Relaxed structures from a DFT study of interstitial H in amorphous In-Ga-Zn oxide (In:Ga:Zn = 1:4:1)

They can include metastable forms and reference structures, such as a clean host or a free molecule. Learned potentials proposed many of the starting structures, and made any amorphous part.

A periodic cell (Ga48HIn12O102Zn12, charge +1), relaxed in r2SCAN:
175
Lattice="12.8856 0 0 0 12.8856 0 0 0 12.8856" pbc="T T T"
In 11.926 8.295 0.04
In 1.716 3.34 0.095
O 9.751 4.403 0.131
O 12.204 3.062 0.234
O 7.369 3.407 0.32
O 3.916 4.131 0.32
Ga 2.027 7.901 0.316
O 4.51 12.156 0.311
Ga 6.275 0.151 0.462
Ga 8.997 2.559 0.615
O 5.816 8.261 0.748
Ga 1.519 10.998 0.726
O 8.293 0.756 0.818
O 2.756 9.577 0.906
O 5.363 1.681 0.996
O 3.584 6.744 1.02
Ga 11.31 11.728 1.007
O 12.324 0.391 1.177
O 12.657 10.444 1.2
Ga 10.348 6.027 1.295
O 8.192 9.034 1.319
O 0.672 7.598 1.495
Ga 7.466 7.293 1.609
Zn 6.297 9.987 1.559
H 3.367 9.715 1.674
In 3.709 0.665 1.828
O 1.512 4.607 1.797
O 6.763 11.774 1.79
O 2.078 2.015 1.944
O 10.895 8.003 1.882
O 9.814 11.293 1.913
O 2.009 12.252 1.942
Zn 3.472 5.008 1.995
O 10.067 2.373 2.126
Ga 11.661 3.268 2.062
Ga 4.581 7.725 2.214
Ga 8.44 12.449 2.227
O 11.572 5.073 2.326
O 8.795 6.1 2.358
Ga 0.738 0.706 2.503
Zn 9.698 9.445 2.718
Zn 0.389 5.99 2.765
O 6.064 6.75 2.811
O 4.711 9.472 2.77
In 12.672 9.075 2.938
O 12.844 2.42 3.264
Ga 1.644 3.406 3.284
O 3.516 3.99 3.673
O 4.227 1.18 3.811
O 6.234 3.875 3.832
O 3.149 6.99 3.838
O 8.42 0.259 3.909
Zn 9.769 1.723 3.939
O 8.667 8.351 3.97
O 1.516 9.829 3.99
O 11.219 10.078 3.994
Ga 9.261 6.66 4.052
O 0.267 7.437 4.202
O 0.794 0.142 4.312
O 1.178 4.838 4.45
Ga 4.957 2.748 4.46
Ga 6.154 6.601 4.615
In 4.856 10.028 4.744
Ga 2.058 8.212 4.791
O 3.549 11.651 4.768
O 9.316 3.409 4.858
Ga 7.605 3.901 4.938
Ga 3.059 5.373 4.926
Ga 1.718 11.506 4.857
O 11.057 0.838 5.011
O 10.674 6.115 5.029
O 7.817 5.879 5.145
Ga 4.753 0.107 5.324
O 6.11 11.587 5.338
Ga 12.76 1.556 5.372
O 6.198 8.341 5.406
Ga 7.835 12.188 5.366
O 6.1 1.426 5.573
O 4.827 5.884 5.701
Ga 12.148 7.222 5.732
Zn 8.066 8.964 5.701
Ga 10.772 10.378 5.717
O 8.892 10.685 5.661
O 11.94 3.339 5.824
O 1.512 2.522 5.873
Ga 10.496 4.424 5.918
O 3.582 8.87 5.909
O 4.253 3.314 6.202
Ga 0.638 4.254 6.283
O 11.259 8.678 6.488
O 1.226 7.98 6.551
O 1.317 11.186 6.642
O 7.083 3.828 6.731
O 2.35 5.168 6.703
O 8.354 0.266 6.942
In 10.486 0.481 6.942
O 3.756 0.618 6.945
O 12.514 5.835 6.867
Ga 2.94 2.285 7
Ga 5.378 4.568 7.048
Ga 8.163 5.989 7.113
O 8.662 7.774 7.15
O 11.196 11.44 7.137
Zn 6.954 1.928 7.187
In 5.124 7.82 7.171
O 12.587 0.971 7.318
O 9.598 4.927 7.485
In 2.331 9.62 7.496
O 6.403 6.185 7.739
Ga 1.884 6.637 7.673
Ga 10.289 8.206 7.97
O 4.035 10.839 7.997
Zn 0.089 11.925 8.001
O 0.146 3.843 8.285
O 3.452 7.436 8.308
O 10.343 2.033 8.42
Ga 3.353 12.489 8.413
O 6.267 9.104 8.531
Ga 12.181 2.285 8.59
Ga 12.127 5.449 8.726
Ga 8.044 12.693 8.73
O 5.176 4.219 8.847
O 2.763 2.379 8.904
O 9.488 9.503 9.029
O 6.369 12.102 9.008
O 7.378 1.602 9.144
O 11.022 6.943 9.055
O 1.684 12.644 9.122
O 0.902 6.329 9.208
Ga 5.389 10.576 9.209
Ga 7.851 8.725 9.434
O 2.106 9.415 9.533
O 8.037 6.96 9.795
O 12.464 10.884 9.751
In 9.18 2.843 9.877
Ga 3.998 3.318 9.93
In 6.322 5.707 9.897
Zn 9.623 5.904 9.937
O 9.335 12.36 9.91
O 4.17 12.858 10.14
Ga 1.675 1.285 10.155
O 11.023 4.473 10.202
Zn 3.413 8.16 10.166
Ga 5.909 0.801 10.274
O 12.699 1.59 10.256
In 10.542 10.734 10.407
O 8.162 4.51 10.491
O 3.274 4.787 10.734
Ga 1.669 5.681 10.697
Ga 0.993 10.233 10.68
O 5.005 7.186 10.832
O 4.637 10.155 10.882
O 5.209 2.41 11.009
O 7.513 9.362 11.188
O 6.883 0.034 11.62
Ga 3.786 11.7 11.593
O 9.734 1.945 11.744
O 0.604 4.72 11.749
O 2.552 7.028 11.652
Zn 8.862 0.1 11.782
O 2.234 1.774 11.783
Zn 5.746 8.735 11.77
O 1.932 11.448 11.837
O 10.326 9.266 11.946
Ga 11.605 4.606 12.006
O 5.963 5.065 11.957
O 0.758 8.97 12.024
In 11.773 1.239 12.1
Ga 4.216 5.862 12.114
O 10.802 12.185 12.142
Ga 7.969 4.952 12.344
Ga 8.675 8.648 12.423
O 11.234 6.371 12.539
Ga 5.526 3.187 12.753
O 8.184 6.794 12.779

A periodic cell (Ga48HIn12O102Zn12, charge +1), relaxed in HSE06:
175
Lattice="12.8856 0 0 0 12.8856 0 0 0 12.8856" pbc="T T T"
In 11.929 8.288 0.048
In 1.715 3.344 0.097
O 9.753 4.406 0.125
O 12.196 3.061 0.224
O 7.374 3.417 0.309
O 3.934 4.149 0.315
Ga 2.027 7.9 0.326
O 4.506 12.177 0.312
Ga 6.273 0.159 0.466
Ga 8.996 2.567 0.618
O 5.846 8.28 0.73
Ga 1.528 11.005 0.736
O 8.297 0.768 0.823
O 2.75 9.575 0.927
O 5.359 1.688 0.985
O 3.599 6.758 1.025
Ga 11.321 11.732 1.009
O 12.331 0.395 1.174
O 12.67 10.455 1.21
Ga 10.365 6.012 1.298
O 8.21 9.03 1.312
O 0.679 7.605 1.507
Ga 7.5 7.293 1.612
Zn 6.331 9.995 1.568
H 3.357 9.71 1.69
In 3.711 0.681 1.825
O 1.523 4.606 1.788
O 6.78 11.785 1.778
O 2.082 2.019 1.94
O 10.913 8.012 1.881
O 9.826 11.311 1.919
O 2.016 12.27 1.935
Zn 3.48 5.013 1.996
O 10.067 2.385 2.127
Ga 11.666 3.262 2.053
Ga 4.636 7.751 2.153
Ga 8.448 12.463 2.226
O 11.581 5.063 2.328
O 8.818 6.106 2.358
Ga 0.741 0.711 2.506
Zn 9.717 9.447 2.718
Zn 0.393 5.991 2.775
O 6.083 6.768 2.804
O 4.733 9.471 2.769
In 12.68 9.078 2.944
O 12.852 2.421 3.25
Ga 1.643 3.411 3.272
O 3.506 3.988 3.677
O 4.233 1.173 3.804
O 6.232 3.847 3.824
O 8.422 0.255 3.913
Zn 9.758 1.736 3.944
O 3.119 6.981 3.88
O 8.669 8.347 3.962
O 1.508 9.828 4.01
O 11.229 10.075 3.997
Ga 9.254 6.659 4.057
O 0.252 7.447 4.214
O 0.786 0.143 4.316
O 1.169 4.822 4.445
Ga 4.952 2.74 4.465
Ga 6.137 6.616 4.611
In 4.839 10.031 4.738
Ga 2.049 8.211 4.809
O 3.539 11.649 4.777
O 9.296 3.419 4.864
Ga 7.588 3.912 4.938
Ga 3.045 5.371 4.926
Ga 1.71 11.508 4.87
O 11.049 0.863 5.026
O 10.658 6.114 5.041
O 7.799 5.886 5.137
Ga 4.745 0.102 5.324
O 6.103 11.581 5.319
Ga 12.754 1.558 5.386
O 6.184 8.345 5.406
Ga 7.827 12.185 5.365
O 6.086 1.412 5.581
O 8.889 10.687 5.65
O 4.829 5.873 5.689
Ga 12.132 7.218 5.732
Zn 8.057 8.967 5.685
Ga 10.766 10.377 5.713
O 11.927 3.35 5.824
O 1.494 2.519 5.897
Ga 10.477 4.423 5.921
O 3.589 8.886 5.924
O 4.247 3.307 6.204
Ga 0.627 4.254 6.279
O 11.251 8.676 6.485
O 1.239 7.992 6.565
O 7.063 3.821 6.723
O 2.339 5.169 6.694
O 1.317 11.182 6.653
In 10.481 0.482 6.942
O 3.744 0.616 6.948
O 12.528 5.846 6.869
O 8.356 0.248 6.952
Ga 2.934 2.282 7.002
Ga 5.368 4.57 7.039
Ga 8.144 6.013 7.1
O 8.658 7.787 7.144
O 11.191 11.45 7.121
Zn 6.957 1.923 7.183
In 5.122 7.827 7.171
O 12.563 0.976 7.331
O 9.565 4.941 7.475
In 2.334 9.626 7.501
O 6.39 6.191 7.726
Ga 1.885 6.636 7.667
Ga 10.289 8.205 7.966
O 4.022 10.846 8.022
Zn 0.085 11.927 8.006
O 0.127 3.839 8.277
O 3.457 7.428 8.298
O 10.325 2.023 8.436
Ga 3.35 12.499 8.426
O 6.264 9.105 8.535
Ga 12.16 2.29 8.6
Ga 12.146 5.453 8.729
Ga 8.043 12.685 8.74
O 5.17 4.235 8.841
O 2.769 2.385 8.905
O 11.021 6.932 9.032
O 9.495 9.485 9.043
O 6.371 12.098 9.021
O 1.684 12.666 9.129
O 7.379 1.589 9.15
O 0.919 6.313 9.211
Ga 5.388 10.577 9.212
Ga 7.853 8.708 9.423
O 2.098 9.402 9.53
O 8.027 6.937 9.762
O 12.464 10.874 9.769
In 9.157 2.809 9.894
Ga 4.004 3.324 9.926
In 6.317 5.704 9.886
Zn 9.613 5.858 9.853
O 9.322 12.328 9.923
O 4.176 12.855 10.147
Ga 1.666 1.307 10.152
O 11.041 4.477 10.198
Zn 3.4 8.135 10.157
Ga 5.909 0.795 10.283
O 12.69 1.598 10.263
In 10.546 10.723 10.413
O 8.171 4.494 10.48
O 3.276 4.786 10.733
Ga 1.673 5.676 10.709
Ga 0.994 10.215 10.688
O 5 7.174 10.829
O 4.648 10.162 10.886
O 5.213 2.414 10.999
O 7.527 9.33 11.179
O 6.884 0.043 11.63
Ga 3.792 11.698 11.597
O 9.735 1.942 11.747
O 2.553 7.019 11.667
Zn 5.753 8.726 11.745
Zn 8.866 0.093 11.793
O 2.223 1.801 11.775
O 0.61 4.715 11.755
O 1.944 11.421 11.843
O 5.974 5.065 11.934
O 10.337 9.26 11.948
Ga 11.609 4.609 11.998
O 0.754 8.954 12.032
In 11.769 1.24 12.103
Ga 4.222 5.852 12.106
O 10.812 12.189 12.146
Ga 7.979 4.952 12.327
Ga 8.688 8.636 12.419
O 11.258 6.365 12.562
Ga 5.533 3.191 12.743
O 8.193 6.788 12.78

A periodic cell (Ga48HIn12O102Zn12, charge +1), relaxed in r2SCAN:
175
Lattice="12.8856 0 0 0 12.8856 0 0 0 12.8856" pbc="T T T"
In 1.709 3.356 0.14
In 11.911 8.271 0.072
O 9.695 4.414 0.176
O 12.175 3.106 0.289
O 7.366 3.318 0.296
Ga 2.001 7.927 0.253
O 3.886 3.996 0.363
O 4.605 11.968 0.352
Ga 6.435 0.118 0.46
Ga 9.042 2.538 0.614
O 8.354 0.713 0.843
O 5.826 8.544 0.802
O 2.918 9.384 0.884
Ga 1.758 10.825 0.853
O 5.374 1.559 0.953
O 3.697 6.657 1.01
Ga 11.432 11.705 0.998
O 8.379 9.045 1.138
O 12.351 0.404 1.245
H 7.825 9.851 1.16
O 12.789 10.423 1.222
Ga 10.333 5.999 1.344
Zn 5.298 10.446 1.418
O 0.682 7.563 1.477
Ga 7.361 7.434 1.587
O 6.915 11.575 1.626
O 1.541 4.609 1.833
In 3.751 0.675 1.907
O 10.934 8.017 1.939
O 9.918 11.259 1.905
O 2.106 2.003 1.99
Zn 3.537 4.996 2.026
O 2.113 12.229 1.969
Ga 11.66 3.261 2.117
Ga 4.47 7.928 2.102
O 10.054 2.39 2.163
Ga 8.504 12.367 2.228
O 8.739 6.217 2.311
O 11.558 5.072 2.381
Ga 0.792 0.675 2.518
Zn 0.404 5.996 2.769
O 5.979 6.878 2.767
Zn 9.823 9.469 2.796
In 12.741 9.076 2.945
O 4.668 9.518 2.964
O 12.864 2.417 3.303
Ga 1.656 3.409 3.316
O 3.516 3.996 3.718
O 6.218 3.878 3.803
O 8.398 0.219 3.89
O 4.261 1.192 3.867
O 3.108 6.998 3.895
O 8.631 8.427 3.923
Zn 9.718 1.727 3.952
Ga 9.213 6.722 4.018
O 11.302 10.093 4.04
O 1.536 9.843 4.051
O 0.276 7.444 4.222
O 0.808 0.139 4.322
Ga 4.957 2.78 4.515
O 1.16 4.84 4.464
Ga 6.09 6.683 4.562
O 9.297 3.443 4.849
Ga 2.067 8.226 4.845
Ga 7.59 3.957 4.904
Ga 3.035 5.401 4.945
In 4.876 10.066 4.886
Ga 1.735 11.519 4.899
O 3.565 11.694 4.879
O 11.032 0.841 4.99
O 10.617 6.162 5.005
O 7.77 5.941 5.101
Ga 12.741 1.573 5.334
Ga 4.775 0.15 5.414
O 6.127 11.635 5.434
Ga 7.862 12.182 5.391
O 6.207 8.364 5.452
O 6.107 1.488 5.624
O 4.835 5.91 5.71
Ga 12.117 7.226 5.711
Zn 8.073 8.981 5.704
Ga 10.812 10.395 5.749
O 8.927 10.689 5.668
O 11.915 3.349 5.831
O 1.506 2.536 5.89
Ga 10.487 4.463 5.905
O 3.584 8.877 5.999
O 4.242 3.344 6.255
Ga 0.62 4.272 6.279
O 11.256 8.679 6.491
O 1.234 7.992 6.605
O 7.092 3.891 6.71
O 2.331 5.184 6.717
O 1.296 11.205 6.672
O 12.452 5.834 6.842
In 10.481 0.489 6.929
O 8.358 0.275 6.955
O 3.785 0.676 7.036
Ga 2.915 2.314 7.038
Ga 5.384 4.603 7.061
Ga 8.139 6.003 7.063
Zn 7.005 1.988 7.217
In 5.114 7.802 7.191
O 8.64 7.798 7.19
O 11.198 11.457 7.175
O 12.571 0.992 7.273
O 9.591 4.986 7.47
In 2.31 9.658 7.54
Ga 1.921 6.656 7.705
O 6.421 6.205 7.785
Ga 10.307 8.204 7.977
O 4.035 10.879 8.012
Zn 0.087 11.963 8.029
O 10.275 2.107 8.338
O 0.147 3.867 8.272
O 3.5 7.359 8.382
Ga 12.114 2.336 8.495
O 6.277 9.125 8.475
Ga 3.365 12.518 8.481
Ga 12.139 5.471 8.715
Ga 8.065 12.719 8.755
O 5.205 4.239 8.865
O 2.728 2.399 8.975
O 9.515 9.529 8.999
O 6.384 12.121 9.022
O 11.026 6.941 9.067
O 1.684 12.663 9.148
O 7.395 1.621 9.168
O 0.908 6.321 9.213
Ga 5.414 10.582 9.186
Ga 7.869 8.733 9.335
O 2.154 9.415 9.567
O 12.513 10.872 9.747
In 9.234 2.822 9.948
Ga 4.028 3.344 9.916
In 6.359 5.724 9.933
Zn 9.611 5.856 9.866
O 8.078 7.007 9.891
O 9.385 12.376 9.906
Ga 1.55 1.324 10.127
O 12.573 1.562 10.112
O 11.016 4.459 10.218
Zn 3.463 8.157 10.202
O 4.182 12.829 10.22
Ga 5.928 0.786 10.291
In 10.589 10.736 10.392
O 8.164 4.503 10.515
Ga 1.664 5.675 10.711
Ga 1.004 10.197 10.72
O 3.248 4.727 10.803
O 4.68 10.106 10.847
O 5.054 7.167 10.89
O 5.146 2.361 11.023
O 7.536 9.383 11.105
O 6.973 0.066 11.605
O 2.582 6.996 11.647
Ga 3.806 11.593 11.596
Zn 8.996 0.107 11.789
O 9.838 1.94 11.789
O 0.591 4.723 11.765
Zn 5.81 8.74 11.78
O 10.358 9.18 11.849
O 1.599 1.598 11.929
O 0.69 8.848 11.937
O 1.992 11.335 11.912
Ga 11.589 4.605 12.028
O 5.93 4.991 11.978
In 12.034 1.242 12.123
Ga 4.22 5.847 12.148
O 10.933 12.179 12.136
Ga 8.716 8.47 12.169
Ga 7.931 4.919 12.381
O 11.175 6.359 12.579
Ga 5.517 3.131 12.757
O 8.011 6.803 12.761

A periodic cell (Ga48HIn12O102Zn12, charge +1), relaxed in HSE06:
175
Lattice="12.8856 0 0 0 12.8856 0 0 0 12.8856" pbc="T T T"
In 1.736 3.343 0.145
In 11.874 8.233 0.137
O 9.604 4.368 0.177
Ga 1.95 7.944 0.231
O 12.152 3.115 0.255
O 7.321 3.283 0.269
O 4.615 11.93 0.339
O 3.882 3.955 0.35
Ga 6.415 0.084 0.454
Ga 9 2.511 0.612
O 8.327 0.704 0.843
O 5.832 8.549 0.786
O 5.349 1.52 0.934
O 2.901 9.355 0.897
Ga 1.781 10.829 0.869
O 3.754 6.617 1
Ga 11.455 11.719 1.014
O 8.386 9.029 1.124
O 12.362 0.429 1.244
H 7.844 9.836 1.151
Ga 10.246 5.778 1.307
O 12.83 10.472 1.254
Zn 5.325 10.436 1.428
O 0.677 7.544 1.474
Ga 7.366 7.438 1.571
O 6.924 11.571 1.633
O 1.538 4.598 1.82
In 3.752 0.687 1.929
O 9.928 11.303 1.917
O 2.112 2.003 2.001
Zn 3.547 4.969 2.01
O 11.009 8.192 2.019
O 2.139 12.246 1.966
O 10.047 2.371 2.144
Ga 11.667 3.213 2.098
Ga 4.474 7.93 2.07
Ga 8.497 12.381 2.236
O 8.77 6.259 2.311
O 11.531 5.021 2.385
Ga 0.803 0.675 2.525
Zn 0.377 6 2.757
O 6.002 6.904 2.763
Zn 9.853 9.55 2.859
In 12.737 9.121 2.972
O 4.67 9.505 2.96
O 12.871 2.412 3.295
Ga 1.652 3.419 3.307
O 3.511 3.994 3.718
O 6.227 3.844 3.792
O 8.395 0.218 3.901
O 4.275 1.188 3.874
O 3.107 7.007 3.907
O 8.658 8.464 3.941
Zn 9.707 1.738 3.953
Ga 9.244 6.769 4.01
O 1.541 9.856 4.067
O 11.342 10.185 4.098
O 0.279 7.467 4.225
O 0.807 0.147 4.331
Ga 4.965 2.772 4.528
O 1.158 4.843 4.451
Ga 6.096 6.715 4.556
O 9.292 3.471 4.825
Ga 2.066 8.233 4.844
Ga 7.59 3.987 4.89
Ga 3.034 5.407 4.927
In 4.857 10.073 4.87
Ga 1.725 11.527 4.922
O 3.555 11.698 4.899
O 11.024 0.877 5.012
O 10.628 6.184 5.003
O 7.778 5.965 5.079
Ga 12.739 1.587 5.348
Ga 4.769 0.146 5.428
O 6.2 8.382 5.45
O 6.12 11.629 5.421
Ga 7.852 12.189 5.403
O 6.096 1.476 5.644
O 4.849 5.909 5.686
Ga 12.128 7.245 5.713
Zn 8.067 9.001 5.712
O 8.925 10.708 5.698
O 11.914 3.375 5.82
Ga 10.812 10.42 5.792
O 1.497 2.546 5.907
Ga 10.482 4.479 5.88
O 3.591 8.894 6.006
O 4.243 3.343 6.256
Ga 0.62 4.286 6.267
O 11.259 8.688 6.504
O 1.25 8.007 6.607
O 7.087 3.894 6.688
O 2.333 5.199 6.695
O 1.289 11.207 6.692
O 12.48 5.858 6.84
In 10.479 0.509 6.938
O 8.363 0.276 6.971
O 3.77 0.679 7.046
Ga 2.913 2.321 7.042
Ga 5.387 4.612 7.039
Ga 8.133 6.025 7.04
Zn 7.02 1.995 7.216
In 5.114 7.812 7.179
O 8.642 7.81 7.189
O 11.183 11.487 7.212
O 12.554 1.015 7.286
O 9.578 5.003 7.438
In 2.307 9.663 7.541
Ga 1.93 6.662 7.693
O 6.416 6.212 7.759
Ga 10.31 8.196 7.978
O 4.016 10.883 8.032
Zn 0.081 11.975 8.05
O 0.131 3.875 8.259
O 10.265 2.103 8.371
O 3.51 7.365 8.368
Ga 12.101 2.352 8.51
O 6.281 9.124 8.468
Ga 3.354 12.523 8.491
Ga 12.163 5.486 8.706
O 5.211 4.25 8.845
Ga 8.069 12.707 8.765
O 2.73 2.421 8.98
O 9.524 9.503 9.016
O 6.386 12.114 9.02
O 11.026 6.925 9.053
O 7.399 1.604 9.178
O 0.934 6.312 9.209
Ga 5.415 10.58 9.171
O 1.68 12.695 9.154
Ga 7.872 8.711 9.322
O 2.121 9.399 9.56
Zn 9.605 5.815 9.816
O 12.505 10.877 9.782
Ga 4.041 3.361 9.905
In 6.352 5.726 9.905
O 8.071 6.976 9.853
O 9.365 12.326 9.927
In 9.202 2.784 9.97
Ga 1.548 1.351 10.13
O 12.575 1.594 10.129
O 11.043 4.47 10.225
Zn 3.47 8.168 10.187
O 4.187 12.806 10.223
Ga 5.924 0.765 10.291
In 10.589 10.707 10.409
O 8.162 4.482 10.495
Ga 1.702 5.691 10.707
Ga 0.987 10.166 10.736
O 3.284 4.755 10.795
O 4.677 10.084 10.822
O 5.064 7.16 10.875
O 5.139 2.348 10.997
O 7.546 9.345 11.093
O 6.963 0.049 11.606
Ga 3.812 11.565 11.59
O 2.591 7.019 11.652
Zn 8.991 0.08 11.799
O 9.816 1.918 11.791
O 0.65 4.724 11.766
Zn 5.817 8.732 11.763
O 10.364 9.132 11.844
O 1.6 1.61 11.928
O 5.92 4.975 11.942
O 2.007 11.29 11.917
Ga 11.673 4.613 11.989
O 0.627 8.828 11.952
In 12.018 1.239 12.12
Ga 4.24 5.867 12.138
Ga 8.717 8.449 12.17
O 10.94 12.176 12.152
Ga 7.87 4.89 12.35
Ga 5.489 3.092 12.738
O 11.173 6.3 12.655
O 8.002 6.779 12.755

A periodic cell (Ga48HIn12O102Zn12, charge +1), relaxed in r2SCAN:
175
Lattice="12.8856 0 0 0 12.8856 0 0 0 12.8856" pbc="T T T"
O 9.774 4.389 0.149
In 11.947 8.263 0.066
In 1.778 3.299 0.169
O 4.38 12.419 0.225
O 12.235 3.018 0.289
O 7.396 3.403 0.345
Ga 1.99 7.862 0.293
O 3.873 4.083 0.377
Ga 6.264 0.234 0.474
Ga 9.031 2.568 0.648
O 5.849 8.407 0.641
O 8.344 0.777 0.827
Ga 1.781 10.791 0.906
O 3.649 6.719 0.996
O 2.907 9.306 1.002
Ga 11.403 11.661 1.04
O 5.411 1.744 1.136
O 12.347 0.362 1.231
Ga 10.389 6.014 1.347
O 8.232 8.996 1.327
O 12.774 10.4 1.27
O 0.652 7.538 1.502
Ga 7.401 7.28 1.617
Zn 6.489 10.026 1.598
O 1.537 4.597 1.837
O 6.76 11.858 1.766
O 2.101 1.969 1.932
O 10.89 7.968 1.894
Ga 4.431 8.178 1.858
O 9.838 11.281 1.893
In 3.78 0.644 2.011
O 2.092 12.195 2.038
Ga 11.693 3.239 2.118
Zn 3.513 5.111 2.078
O 10.087 2.37 2.169
Ga 8.476 12.463 2.22
O 8.78 6.095 2.348
O 11.584 5.04 2.387
Ga 0.777 0.637 2.533
O 5.939 6.861 2.718
Zn 9.716 9.431 2.729
Zn 0.41 5.975 2.809
O 5.052 9.564 2.865
In 12.687 9.052 2.966
O 0.001 2.381 3.308
Ga 1.663 3.395 3.308
O 3.5 3.99 3.71
O 6.218 3.835 3.78
O 8.416 0.237 3.921
O 3 6.939 3.937
O 4.167 1.199 3.954
Zn 9.738 1.725 3.972
O 8.682 8.368 4
O 11.221 10.081 3.992
Ga 9.206 6.656 4.05
O 1.494 9.82 4.078
O 0.213 7.423 4.238
O 0.796 0.114 4.354
Ga 4.952 2.769 4.509
O 1.133 4.789 4.492
Ga 6.051 6.692 4.511
In 4.864 10.042 4.805
O 9.274 3.415 4.869
Ga 7.57 3.951 4.898
Ga 2.02 8.198 4.868
Ga 1.727 11.492 4.926
O 3.554 11.664 4.85
O 11.046 0.83 5.016
Ga 3.013 5.37 4.977
O 7.731 5.918 5.111
O 10.604 6.092 5.052
Ga 4.753 0.114 5.443
Ga 12.748 1.543 5.372
O 6.187 8.349 5.45
Ga 7.828 12.185 5.393
O 6.104 11.606 5.459
O 6.092 1.451 5.631
O 4.818 5.895 5.689
Ga 12.072 7.182 5.728
Zn 8.047 8.962 5.721
Ga 10.757 10.361 5.712
O 8.884 10.684 5.685
O 1.479 2.505 5.92
O 11.89 3.313 5.889
Ga 10.445 4.407 5.947
O 3.571 8.88 5.961
O 4.235 3.34 6.232
Ga 0.6 4.241 6.304
O 11.223 8.656 6.476
O 1.195 7.996 6.62
O 7.076 3.866 6.704
O 1.355 11.215 6.73
O 2.319 5.147 6.753
In 10.477 0.446 6.939
O 12.483 5.828 6.887
O 8.352 0.265 6.971
O 3.752 0.651 7.038
Ga 2.925 2.307 7.012
Ga 5.374 4.593 7.046
Ga 8.101 5.993 7.078
O 11.203 11.414 7.135
Zn 6.983 1.974 7.216
In 5.094 7.802 7.181
O 8.622 7.778 7.201
O 12.55 0.964 7.363
O 9.546 4.953 7.505
In 2.328 9.606 7.565
Ga 1.852 6.631 7.697
O 6.362 6.18 7.773
Ga 10.29 8.19 7.973
O 4.029 10.867 8.025
Zn 0.065 11.905 8.043
O 0.134 3.836 8.311
O 3.415 7.441 8.337
O 10.257 2.041 8.396
O 6.275 9.104 8.521
Ga 3.309 12.485 8.471
Ga 12.07 2.328 8.554
O 5.245 4.138 8.848
Ga 12.121 5.45 8.752
Ga 8.061 12.71 8.764
O 2.727 2.463 8.923
O 9.519 9.504 9.022
O 11.01 6.933 9.07
O 6.375 12.124 9.052
O 7.375 1.609 9.181
O 0.891 6.301 9.245
Ga 5.417 10.59 9.17
O 1.65 12.693 9.193
Ga 7.883 8.696 9.379
O 2.153 9.482 9.616
O 8.017 6.936 9.814
O 12.491 10.899 9.797
In 9.163 2.809 9.933
Ga 4.061 3.295 9.938
In 6.326 5.659 9.92
Zn 9.591 5.851 9.864
Ga 1.523 1.453 9.995
O 9.341 12.346 9.951
O 11.018 4.459 10.216
Zn 3.356 8.108 10.21
O 4.154 12.876 10.17
Ga 5.914 0.77 10.306
O 12.61 1.695 10.269
In 10.561 10.709 10.432
O 8.152 4.487 10.525
Ga 1.672 5.581 10.695
O 3.291 4.714 10.762
O 4.971 7.096 10.811
O 4.767 9.975 10.826
Ga 1.025 10.29 10.773
O 5.158 2.347 11.098
O 7.604 9.341 11.15
H 4.513 10.645 11.475
O 6.904 0.051 11.659
O 2.189 1.557 11.739
O 0.646 4.521 11.699
O 2.509 6.94 11.651
Zn 5.906 8.55 11.654
Zn 8.891 0.077 11.831
O 9.767 1.931 11.771
Ga 3.18 12.821 11.79
Ga 11.623 4.551 12.026
O 5.938 5.021 12.001
O 0.753 8.933 12.009
O 10.363 9.233 11.963
O 1.884 11.474 12.011
In 11.781 1.201 12.158
Ga 4.195 5.827 12.156
O 10.851 12.147 12.178
Ga 7.99 4.945 12.375
Ga 8.71 8.614 12.428
O 11.313 6.31 12.591
Ga 5.535 3.207 12.832
O 8.122 6.787 12.776
